Orthorhombic NaAu2As from first principles

NaAu2As was modelled from CsAu2P (Cmcm; itself a constructed crystal) by replacing P by As, then replacing Cs by Na.

Method
VASP relaxed the cell in r2SCAN, with PBE PAW potentials (Na_pv, As, Au), a 450 eV cutoff, Gaussian smearing of 0.02 eV. That geometry also served for the hybrid HSE06 (VASP). A copy was also relaxed with PBEsol (Quantum ESPRESSO).

Computing times, on virtual CPUs of a shared AMD EPYC server
Method | k-points | One run
r2SCAN (VASP) | 6×6×4 | not given
r2SCAN (GPAW) | 6×6×4 | 1.7 min on 6 CPUs
PBEsol (Quantum ESPRESSO) | 6×6×4 | not given
SCAN (VASP) | 6×6×4 | not given
M06-HF (VASP) | 3×3×2 | not given
HSE06 (VASP) | 3×3×2 | not given
One run is the wall time to compute the 8-atom cell from scratch, at fixed geometry with those k-points, plus any analysis of its bands, orbitals and charges, which differs between methods.

An atom moved by 1.2 Å as the cell relaxed, so its bonds may not be those that it was built with. The cell's proportions changed by 49% as it relaxed. A machine-learned potential finds that this structure, once disturbed, distorts and gains at least 16 meV per atom.

Structure
{"space_group": "Cmcm (No. 63)", "abc_angstrom": [4.717, 9.863, 7.611], "angles": [90, 90, 90], "sites": [["As", "4c", 0, 0.1607, 0.25], ["Na", "4c", 0, 0.452, 0.25], ["Au", "4a", 0, 0, 0], ["Au", "4c", 0, 0.748, 0.25]]}

Stability
At 0 K, the machine-learned potential PET-MAD-S 1.6+D3(BJ) finds a vibration that is very soft or unstable.

Properties
Property | Method and value
Band gap (eV) | r2SCAN gives 0.00, HSE06 gives 0.31, PBEsol gives 0.00
Formation energy (eV/atom) | r2SCAN gives −0.323, PBEsol gives −0.177
Volume per atom (Å³) | r2SCAN gives 22.13, PBEsol gives 21.20

It has no band gap in r2SCAN. M06-HF typically makes a semiconductor's gap 4.5 eV too wide. The hybrid M06-HF in the program VASP disagrees on the band gap, giving 4.91 eV.